Relaxed structures from a DFT study of the Σ29 (520)[001] symmetric tilt grain boundary in bcc Mo

They can include metastable forms and reference structures, such as a clean host or a free molecule. Learned potentials proposed many of the starting structures, and made any amorphous part.

One form of the boundary (Mo96), relaxed in r2SCAN:
96
Lattice="3.1508 0 0 0 16.9674 0 0 0 28.6104" pbc="T T T"
Mo 2.643 13.977 0.073
Mo 1.077 8.99 0.289
Mo 2.641 4.013 0.454
Mo 1.068 16.02 0.895
Mo 2.657 11.053 1.236
Mo 1.072 6.073 1.373
Mo 2.634 1.081 1.688
Mo 1.071 13.105 2.154
Mo 2.651 8.135 2.321
Mo 1.058 3.141 2.507
Mo 2.631 15.121 2.984
Mo 1.069 10.187 3.281
Mo 2.642 5.201 3.386
Mo 1.056 0.182 3.747
Mo 2.655 12.214 4.201
Mo 1.077 7.256 4.324
Mo 2.629 2.247 4.518
Mo 1.075 14.256 5.121
Mo 2.66 9.312 5.297
Mo 1.078 4.356 5.381
Mo 2.638 16.249 5.883
Mo 2.651 6.363 6.339
Mo 1.059 11.33 6.299
Mo 1.007 1.426 6.489
Mo 1.163 8.36 7.241
Mo 2.697 13.328 7.159
Mo 2.735 3.451 7.282
Mo 2.316 0.414 8.37
Mo 2.376 10.374 8.449
Mo 0.804 5.449 8.457
Mo 0.655 15.245 8.813
Mo 1.959 3.344 9.597
Mo 0.375 8.269 9.654
Mo 2.026 13.212 9.73
Mo 0.547 1.244 10.305
Mo 2.079 6.236 10.594
Mo 0.52 11.187 10.658
Mo 2.115 16.102 11.035
Mo 0.486 4.198 11.509
Mo 2.057 9.17 11.618
Mo 0.524 14.103 11.816
Mo 2.093 2.09 12.345
Mo 0.493 7.105 12.589
Mo 2.086 12.066 12.722
Mo 0.52 0.047 13.122
Mo 2.082 5.046 13.518
Mo 0.509 10.033 13.645
Mo 2.099 14.985 13.925
Mo 0.508 2.99 14.378
Mo 2.074 7.978 14.595
Mo 0.51 12.955 14.759
Mo 2.083 0.948 15.201
Mo 0.494 5.914 15.541
Mo 2.079 10.895 15.678
Mo 0.517 15.887 15.993
Mo 2.08 3.862 16.459
Mo 0.5 8.833 16.626
Mo 2.092 13.827 16.812
Mo 0.52 1.847 17.289
Mo 2.082 6.78 17.586
Mo 0.509 11.767 17.691
Mo 2.095 16.785 18.053
Mo 0.496 4.754 18.506
Mo 2.074 9.712 18.629
Mo 0.522 14.72 18.823
Mo 2.076 2.712 19.426
Mo 0.491 7.656 19.602
Mo 2.073 12.611 19.686
Mo 0.513 0.718 20.188
Mo 2.091 5.638 20.604
Mo 0.5 10.605 20.644
Mo 2.143 15.541 20.795
Mo 0.454 3.64 21.464
Mo 1.987 8.607 21.547
Mo 0.416 13.516 21.587
Mo 0.835 16.553 22.675
Mo 0.775 6.593 22.754
Mo 2.346 11.518 22.762
Mo 2.496 1.722 23.118
Mo 1.192 13.623 23.902
Mo 1.124 3.755 24.035
Mo 2.776 8.699 23.959
Mo 2.604 15.723 24.61
Mo 1.071 10.732 24.899
Mo 2.631 5.78 24.964
Mo 1.036 0.865 25.34
Mo 2.665 12.769 25.814
Mo 1.094 7.798 25.923
Mo 2.627 2.865 26.121
Mo 1.058 14.878 26.65
Mo 2.658 9.863 26.894
Mo 1.065 4.901 27.027
Mo 2.631 16.92 27.427
Mo 1.069 11.922 27.823
Mo 2.641 6.935 27.95
Mo 1.052 1.983 28.23

One form of the boundary (Mo96), relaxed in r2SCAN:
96
Lattice="3.1508 0 0 0 16.9674 0 0 0 28.6103" pbc="T T T"
Mo 0.519 7.402 0.32
Mo 2.08 2.41 0.636
Mo 0.495 14.397 0.772
Mo 2.084 9.43 1.113
Mo 0.511 4.47 1.554
Mo 2.075 16.461 1.719
Mo 0.51 11.473 1.935
Mo 2.1 6.501 2.389
Mo 0.511 1.549 2.669
Mo 2.083 13.529 2.795
Mo 0.521 8.53 3.191
Mo 2.087 3.582 3.592
Mo 0.494 15.588 3.724
Mo 2.095 10.573 3.968
Mo 0.525 5.619 4.498
Mo 2.058 0.686 4.696
Mo 0.487 12.682 4.804
Mo 2.116 7.619 5.278
Mo 0.521 2.703 5.655
Mo 2.08 14.719 5.719
Mo 0.548 9.728 6.008
Mo 2.027 4.729 6.583
Mo 1.96 11.829 6.716
Mo 0.375 16.752 6.66
Mo 0.656 6.762 7.501
Mo 2.376 1.891 7.864
Mo 2.317 8.9 7.942
Mo 0.805 13.934 7.856
Mo 2.734 11.937 9.031
Mo 1.163 16.845 9.072
Mo 2.696 4.845 9.154
Mo 1.007 9.911 9.823
Mo 1.059 2.847 10.014
Mo 2.651 14.848 9.974
Mo 2.637 7.767 10.431
Mo 1.077 12.841 10.932
Mo 2.659 0.829 11.016
Mo 1.073 5.773 11.192
Mo 2.628 10.732 11.795
Mo 1.076 15.74 11.989
Mo 2.653 3.731 12.112
Mo 1.055 8.667 12.565
Mo 2.641 13.686 12.927
Mo 1.067 1.705 13.032
Mo 2.63 6.638 13.329
Mo 1.057 11.626 13.806
Mo 2.65 16.619 13.992
Mo 1.07 4.623 14.159
Mo 2.632 9.565 14.625
Mo 1.071 14.557 14.941
Mo 2.655 2.57 15.077
Mo 1.066 7.537 15.418
Mo 2.64 12.497 15.859
Mo 1.076 0.506 16.024
Mo 2.641 5.494 16.24
Mo 1.051 10.467 16.694
Mo 2.64 15.419 16.974
Mo 1.068 3.438 17.1
Mo 2.629 8.437 17.497
Mo 1.064 13.385 17.897
Mo 2.657 1.379 18.03
Mo 1.056 6.394 18.273
Mo 2.626 11.349 18.803
Mo 1.093 16.281 19.001
Mo 2.664 4.286 19.109
Mo 1.035 9.349 19.583
Mo 1.071 2.248 20.024
Mo 2.63 14.264 19.96
Mo 2.603 7.239 20.313
Mo 1.124 12.239 20.889
Mo 2.776 0.215 20.965
Mo 1.191 5.139 21.021
Mo 2.495 10.205 21.806
Mo 2.346 3.033 22.161
Mo 0.834 8.067 22.248
Mo 0.775 15.076 22.169
Mo 0.417 5.031 23.337
Mo 1.988 0.122 23.377
Mo 0.455 12.122 23.46
Mo 2.144 7.056 24.129
Mo 0.5 2.12 24.279
Mo 2.092 14.121 24.319
Mo 0.514 9.201 24.736
Mo 2.074 4.126 25.237
Mo 0.492 16.138 25.321
Mo 2.077 11.194 25.497
Mo 0.523 6.235 26.1
Mo 2.075 1.227 26.294
Mo 0.498 13.236 26.417
Mo 2.096 8.3 26.871
Mo 0.51 3.282 27.233
Mo 2.083 15.263 27.338
Mo 0.521 10.329 27.634
Mo 2.094 5.342 28.111
Mo 0.501 0.348 28.297
Mo 2.081 12.345 28.464

One form of the boundary (Mo96), relaxed in r2SCAN:
96
Lattice="3.1508 0 0 0 16.9674 0 0 0 28.5907" pbc="T T T"
Mo 2.793 8.022 0.323
Mo 1.195 3.046 0.601
Mo 2.777 15.033 0.847
Mo 1.204 10.062 1.162
Mo 2.769 5.098 1.512
Mo 1.201 0.12 1.746
Mo 2.786 12.103 2.019
Mo 1.205 7.13 2.361
Mo 2.771 2.177 2.673
Mo 1.208 14.161 2.882
Mo 2.798 9.18 3.231
Mo 1.198 4.211 3.538
Mo 2.79 16.221 3.787
Mo 1.2 11.223 4.068
Mo 2.776 6.253 4.444
Mo 1.203 1.295 4.689
Mo 2.795 13.283 4.89
Mo 1.294 8.3 5.24
Mo 2.735 3.32 5.628
Mo 1.223 15.37 5.795
Mo 2.674 10.362 6.178
Mo 0.994 5.307 6.458
Mo 2.835 0.399 6.763
Mo 1.245 12.464 6.888
Mo 1.204 2.368 7.628
Mo 0.354 8.331 7.645
Mo 2.751 14.431 7.726
Mo 2.004 6.356 8.497
Mo 0.217 11.219 8.816
Mo 1.56 16.423 8.901
Mo 0.305 4.264 9.241
Mo 1.91 9.246 9.63
Mo 0.49 14.254 10.046
Mo 2.052 2.21 10.136
Mo 0.375 7.188 10.524
Mo 1.945 12.17 10.805
Mo 0.343 0.187 11.091
Mo 1.948 5.129 11.333
Mo 0.362 10.116 11.708
Mo 1.96 15.115 11.989
Mo 0.388 3.098 12.201
Mo 1.939 8.068 12.542
Mo 0.366 13.034 12.876
Mo 1.951 1.06 13.105
Mo 0.371 6.014 13.409
Mo 1.941 10.997 13.725
Mo 0.363 15.972 14.021
Mo 1.942 3.981 14.255
Mo 0.358 8.946 14.618
Mo 1.956 13.922 14.896
Mo 0.374 1.935 15.142
Mo 1.946 6.906 15.457
Mo 0.381 11.87 15.807
Mo 1.95 16.848 16.041
Mo 0.365 4.865 16.314
Mo 1.946 9.837 16.657
Mo 0.38 14.79 16.968
Mo 1.943 2.807 17.177
Mo 0.353 7.787 17.526
Mo 1.953 12.757 17.833
Mo 0.36 0.747 18.083
Mo 1.951 5.744 18.363
Mo 0.374 10.715 18.739
Mo 1.948 15.672 18.985
Mo 0.355 3.684 19.185
Mo 1.857 8.668 19.536
Mo 0.416 13.647 19.924
Mo 1.927 1.597 20.091
Mo 0.477 6.606 20.473
Mo 2.157 11.661 20.754
Mo 0.316 16.568 21.058
Mo 1.905 4.503 21.183
Mo 2.797 8.636 21.94
Mo 1.947 14.599 21.924
Mo 0.4 2.537 22.022
Mo 1.147 10.612 22.792
Mo 2.934 5.748 23.111
Mo 1.591 0.544 23.196
Mo 2.846 12.704 23.537
Mo 1.241 7.722 23.926
Mo 2.66 2.714 24.341
Mo 1.099 14.758 24.432
Mo 2.776 9.78 24.819
Mo 1.206 4.798 25.1
Mo 2.808 16.781 25.386
Mo 1.202 11.839 25.628
Mo 2.789 6.852 26.003
Mo 1.191 1.852 26.284
Mo 2.763 13.869 26.496
Mo 1.212 8.9 26.837
Mo 2.785 3.934 27.172
Mo 1.2 15.907 27.4
Mo 2.78 10.954 27.704
Mo 1.21 5.971 28.021
Mo 2.787 0.996 28.316
Mo 1.209 12.986 28.55

One form of the boundary (Mo96), relaxed in r2SCAN:
96
Lattice="3.1508 0 0 0 16.9674 0 0 0 28.6211" pbc="T T T"
Mo 1.99 1.468 0.066
Mo 0.413 13.465 0.543
Mo 1.964 8.484 0.715
Mo 0.413 3.502 0.888
Mo 1.99 15.499 1.365
Mo 0.393 10.546 1.682
Mo 1.963 5.565 1.795
Mo 0.416 0.563 2.138
Mo 1.97 12.582 2.599
Mo 0.377 7.623 2.734
Mo 1.98 2.624 2.926
Mo 0.429 14.61 3.479
Mo 1.957 9.664 3.699
Mo 0.389 4.692 3.793
Mo 2.008 16.605 4.215
Mo 1.953 6.758 4.745
Mo 0.396 11.712 4.669
Mo 0.436 1.78 4.916
Mo 1.961 13.733 5.593
Mo 0.352 8.77 5.721
Mo 1.921 3.818 5.784
Mo 0.556 15.713 6.482
Mo 0.445 5.84 6.682
Mo 2.032 10.812 6.665
Mo 2.137 0.873 6.804
Mo 0 3.051 7.871
Mo 1.575 7.885 7.871
Mo 0 12.903 7.871
Mo 1.013 0.873 8.937
Mo 2.706 5.84 9.059
Mo 1.119 10.812 9.076
Mo 2.595 15.713 9.259
Mo 1.23 3.818 9.957
Mo 2.799 8.77 10.02
Mo 1.19 13.733 10.148
Mo 2.715 1.78 10.825
Mo 1.198 6.758 10.996
Mo 2.755 11.712 11.072
Mo 1.142 16.605 11.526
Mo 2.762 4.692 11.948
Mo 1.194 9.664 12.042
Mo 2.722 14.61 12.262
Mo 1.171 2.624 12.815
Mo 2.774 7.623 13.007
Mo 1.181 12.582 13.142
Mo 2.735 0.563 13.603
Mo 1.187 5.565 13.946
Mo 2.758 10.546 14.06
Mo 1.161 15.499 14.376
Mo 2.737 3.502 14.853
Mo 1.187 8.484 15.026
Mo 2.737 13.465 15.198
Mo 1.161 1.468 15.675
Mo 2.758 6.421 15.992
Mo 1.187 11.402 16.105
Mo 2.735 16.405 16.449
Mo 1.181 4.386 16.909
Mo 2.774 9.345 17.044
Mo 1.171 14.343 17.236
Mo 2.722 2.358 17.79
Mo 1.194 7.304 18.009
Mo 2.762 12.275 18.103
Mo 1.142 0.362 18.526
Mo 2.755 5.256 18.979
Mo 1.198 10.209 19.056
Mo 2.715 15.187 19.227
Mo 1.19 3.234 19.903
Mo 2.799 8.198 20.032
Mo 1.23 13.149 20.094
Mo 2.595 1.255 20.793
Mo 1.119 6.155 20.976
Mo 2.706 11.127 20.992
Mo 1.013 16.095 21.115
Mo 0 4.064 22.181
Mo 1.575 9.082 22.181
Mo 0 13.917 22.181
Mo 2.137 16.095 23.247
Mo 2.032 6.155 23.386
Mo 0.445 11.127 23.37
Mo 0.556 1.255 23.57
Mo 0.352 8.198 24.331
Mo 1.921 13.149 24.268
Mo 1.961 3.234 24.459
Mo 0.436 15.187 25.136
Mo 1.953 10.209 25.307
Mo 0.396 5.256 25.383
Mo 2.008 0.362 25.836
Mo 0.389 12.275 26.259
Mo 1.957 7.304 26.353
Mo 0.429 2.358 26.573
Mo 1.98 14.343 27.126
Mo 0.377 9.345 27.318
Mo 1.97 4.386 27.453
Mo 0.416 16.405 27.913
Mo 1.963 11.402 28.257
Mo 0.393 6.421 28.37

One form of the boundary (Mo90), relaxed in r2SCAN:
90
Lattice="3.1508 0 0 0 16.9674 0 0 0 26.8413" pbc="T T T"
Mo 2.747 9.637 0.031
Mo 1.148 4.659 0.264
Mo 2.72 16.64 0.604
Mo 1.174 11.67 0.916
Mo 2.73 6.72 1.157
Mo 1.166 1.715 1.454
Mo 2.741 13.709 1.809
Mo 1.163 8.756 2.067
Mo 2.722 3.782 2.265
Mo 1.075 15.757 2.615
Mo 2.777 10.779 2.995
Mo 1.138 5.867 3.175
Mo 2.858 0.853 3.56
Mo 1.368 12.772 3.832
Mo 2.674 7.861 4.133
Mo 1.121 2.963 4.266
Mo 1.158 9.831 5.007
Mo 2.015 15.781 5.014
Mo 2.765 4.927 5.104
Mo 0.357 13.801 5.879
Mo 2.143 1.703 6.183
Mo 0.803 6.926 6.282
Mo 2.051 11.712 6.625
Mo 0.455 16.697 7.004
Mo 1.868 4.748 7.419
Mo 0.308 9.665 7.526
Mo 1.99 14.641 7.895
Mo 0.417 2.66 8.18
Mo 2.022 7.639 8.474
Mo 0.414 12.586 8.721
Mo 2.001 0.608 9.071
Mo 0.401 5.603 9.376
Mo 1.974 10.545 9.58
Mo 0.423 15.53 9.918
Mo 1.995 3.528 10.243
Mo 0.41 8.512 10.5
Mo 1.995 13.464 10.778
Mo 0.422 1.493 11.103
Mo 1.987 6.466 11.405
Mo 0.412 11.43 11.64
Mo 2.001 16.406 11.975
Mo 0.405 4.411 12.291
Mo 1.991 9.388 12.536
Mo 0.416 14.368 12.818
Mo 1.986 2.374 13.161
Mo 0.403 7.33 13.452
Mo 2.003 12.308 13.685
Mo 0.43 0.328 14.024
Mo 1.977 5.297 14.337
Mo 0.42 10.247 14.577
Mo 1.985 15.252 14.875
Mo 0.41 3.258 15.23
Mo 1.988 8.211 15.488
Mo 0.429 13.186 15.685
Mo 2.076 1.211 16.035
Mo 0.374 6.188 16.416
Mo 2.012 11.101 16.596
Mo 0.293 16.115 16.981
Mo 1.783 4.195 17.252
Mo 0.477 9.106 17.554
Mo 2.03 14.004 17.687
Mo 1.136 1.186 18.435
Mo 1.993 7.136 18.428
Mo 0.386 12.04 18.525
Mo 2.794 3.167 19.3
Mo 1.007 15.265 19.604
Mo 2.348 10.041 19.703
Mo 1.099 5.256 20.046
Mo 2.696 0.271 20.424
Mo 1.283 12.22 20.839
Mo 2.843 7.303 20.947
Mo 1.16 2.326 21.316
Mo 2.733 14.308 21.6
Mo 1.129 9.328 21.894
Mo 2.737 4.382 22.141
Mo 1.149 16.36 22.491
Mo 2.75 11.364 22.796
Mo 1.176 6.422 23
Mo 2.727 1.437 23.339
Mo 1.156 13.439 23.664
Mo 2.741 8.456 23.921
Mo 1.156 3.503 24.198
Mo 2.729 15.474 24.524
Mo 1.163 10.502 24.825
Mo 2.739 5.538 25.061
Mo 1.15 0.562 25.395
Mo 2.746 12.556 25.712
Mo 1.16 7.58 25.956
Mo 2.735 2.6 26.239
Mo 1.164 14.594 26.582

The cleaved cell (Mo96), relaxed in r2SCAN:
96
Lattice="3.1508 0 0 0 16.9674 0 0 0 41.5907" pbc="T T F"
Mo 1.941 6.218 6.993
Mo 0.37 11.207 7.29
Mo 1.95 16.189 7.574
Mo 0.37 4.348 7.703
Mo 1.947 9.331 7.964
Mo 0.369 14.297 8.273
Mo 1.941 2.272 8.572
Mo 0.368 7.218 8.795
Mo 1.947 12.195 9.099
Mo 0.372 0.207 9.378
Mo 1.944 5.163 9.728
Mo 0.369 10.13 10.03
Mo 1.947 15.093 10.317
Mo 0.37 3.104 10.558
Mo 1.944 8.082 10.858
Mo 0.376 13.052 11.176
Mo 1.947 1.049 11.465
Mo 0.369 6.048 11.761
Mo 1.942 11.015 12.061
Mo 0.368 15.988 12.345
Mo 1.942 4.003 12.617
Mo 0.368 8.985 12.938
Mo 1.953 13.941 13.232
Mo 0.374 1.954 13.482
Mo 1.943 6.941 13.795
Mo 0.378 11.899 14.123
Mo 1.945 16.861 14.39
Mo 0.368 4.893 14.657
Mo 1.947 9.867 14.991
Mo 0.38 14.812 15.294
Mo 1.937 2.83 15.523
Mo 0.354 7.821 15.85
Mo 1.959 12.781 16.16
Mo 0.362 0.766 16.413
Mo 1.953 5.777 16.704
Mo 0.378 10.747 17.063
Mo 1.95 15.689 17.325
Mo 0.357 3.703 17.518
Mo 1.856 8.698 17.875
Mo 0.421 13.67 18.26
Mo 1.929 1.615 18.43
Mo 0.487 6.628 18.799
Mo 2.154 11.686 19.091
Mo 0.32 16.588 19.389
Mo 1.909 4.524 19.518
Mo 2.798 8.652 20.273
Mo 1.963 14.616 20.265
Mo 0.403 2.556 20.352
Mo 1.15 10.625 21.134
Mo 2.943 5.768 21.443
Mo 1.584 0.561 21.536
Mo 2.846 12.714 21.871
Mo 1.246 7.74 22.267
Mo 2.658 2.726 22.669
Mo 1.108 14.763 22.783
Mo 2.783 9.792 23.155
Mo 1.211 4.813 23.431
Mo 2.813 16.787 23.707
Mo 1.209 11.844 23.976
Mo 2.798 6.864 24.334
Mo 1.191 1.863 24.616
Mo 2.769 13.88 24.831
Mo 1.215 8.915 25.188
Mo 2.788 3.945 25.498
Mo 1.204 15.918 25.744
Mo 2.784 10.974 26.044
Mo 1.211 5.985 26.352
Mo 2.786 1 26.635
Mo 1.206 13.001 26.898
Mo 2.798 8.036 27.233
Mo 1.207 3.056 27.522
Mo 2.785 15.041 27.782
Mo 1.205 10.087 28.107
Mo 2.78 5.105 28.407
Mo 1.202 0.127 28.67
Mo 2.788 12.122 28.964
Mo 1.212 7.153 29.28
Mo 2.782 2.165 29.563
Mo 1.202 14.159 29.822
Mo 2.785 9.181 30.144
Mo 1.209 4.211 30.454
Mo 2.786 16.193 30.733
Mo 1.208 11.226 31.039
Mo 2.787 6.255 31.309
Mo 1.209 1.28 31.581
Mo 2.786 13.28 31.86
Mo 1.209 8.334 32.239
Mo 2.786 3.348 32.523
Mo 1.209 15.333 32.794
Mo 2.789 10.4 33.031
Mo 1.21 5.459 33.352
Mo 2.782 0.477 33.638
Mo 1.205 12.468 33.897
Mo 2.784 7.352 34.048
Mo 1.209 2.35 34.324
Mo 2.79 14.336 34.597

The cleaved cell (Mo96), relaxed in r2SCAN:
96
Lattice="3.1508 0 0 0 16.9674 0 0 0 41.5907" pbc="T T F"
Mo 0.378 8.192 6.573
Mo 1.954 6.366 7.298
Mo 0.38 11.232 7.712
Mo 1.953 16.155 7.999
Mo 0.381 4.294 8.203
Mo 1.952 9.265 8.381
Mo 0.375 14.282 8.705
Mo 1.949 2.259 8.988
Mo 0.377 7.176 9.33
Mo 1.954 12.16 9.519
Mo 0.38 0.182 9.809
Mo 1.952 5.134 10.153
Mo 0.377 10.109 10.501
Mo 1.955 15.076 10.754
Mo 0.379 3.077 11.015
Mo 1.95 8.077 11.333
Mo 0.382 13.035 11.61
Mo 1.954 1.041 11.886
Mo 0.379 6.017 12.218
Mo 1.949 11.007 12.499
Mo 0.374 15.965 12.78
Mo 1.95 3.979 13.063
Mo 0.376 8.955 13.407
Mo 1.96 13.928 13.668
Mo 0.379 1.926 13.933
Mo 1.949 6.917 14.255
Mo 0.384 11.883 14.562
Mo 1.951 16.843 14.822
Mo 0.377 4.863 15.111
Mo 1.955 9.846 15.428
Mo 0.383 14.795 15.733
Mo 1.944 2.805 15.971
Mo 0.362 7.79 16.317
Mo 1.96 12.763 16.595
Mo 0.365 0.744 16.86
Mo 1.961 5.75 17.161
Mo 0.379 10.724 17.504
Mo 1.95 15.668 17.761
Mo 0.363 3.682 17.97
Mo 1.864 8.679 18.313
Mo 0.421 13.648 18.698
Mo 1.931 1.591 18.874
Mo 0.504 6.614 19.277
Mo 2.159 11.658 19.52
Mo 0.319 16.563 19.836
Mo 1.911 4.492 19.971
Mo 2.791 8.654 20.718
Mo 1.944 14.596 20.703
Mo 0.397 2.53 20.801
Mo 1.142 10.63 21.572
Mo 2.914 5.772 21.891
Mo 1.588 0.544 21.976
Mo 2.83 12.712 22.325
Mo 1.229 7.742 22.706
Mo 2.643 2.73 23.115
Mo 1.084 14.766 23.212
Mo 2.76 9.795 23.602
Mo 1.192 4.819 23.88
Mo 2.794 16.792 24.162
Mo 1.188 11.85 24.414
Mo 2.776 6.871 24.788
Mo 1.175 1.868 25.053
Mo 2.746 13.883 25.275
Mo 1.194 8.918 25.622
Mo 2.77 3.955 25.947
Mo 1.183 15.918 26.181
Mo 2.764 10.973 26.49
Mo 1.192 5.994 26.805
Mo 2.766 1.01 27.087
Mo 1.185 13 27.332
Mo 2.775 8.045 27.694
Mo 1.187 3.054 27.946
Mo 2.764 15.047 28.216
Mo 1.183 10.079 28.546
Mo 2.758 5.121 28.873
Mo 1.181 0.123 29.104
Mo 2.765 12.124 29.395
Mo 1.191 7.157 29.749
Mo 2.76 2.181 30.019
Mo 1.18 14.162 30.254
Mo 2.764 9.183 30.611
Mo 1.186 4.212 30.847
Mo 2.762 16.2 31.161
Mo 1.185 11.232 31.459
Mo 2.764 6.273 31.849
Mo 1.186 1.271 32.024
Mo 2.763 13.284 32.286
Mo 1.185 8.377 32.65
Mo 2.761 3.372 32.962
Mo 1.184 15.336 33.222
Mo 2.763 10.408 33.426
Mo 1.182 5.34 33.648
Mo 2.757 0.479 34.077
Mo 1.182 12.465 34.312
Mo 1.187 2.324 34.782
Mo 2.763 14.338 35.018
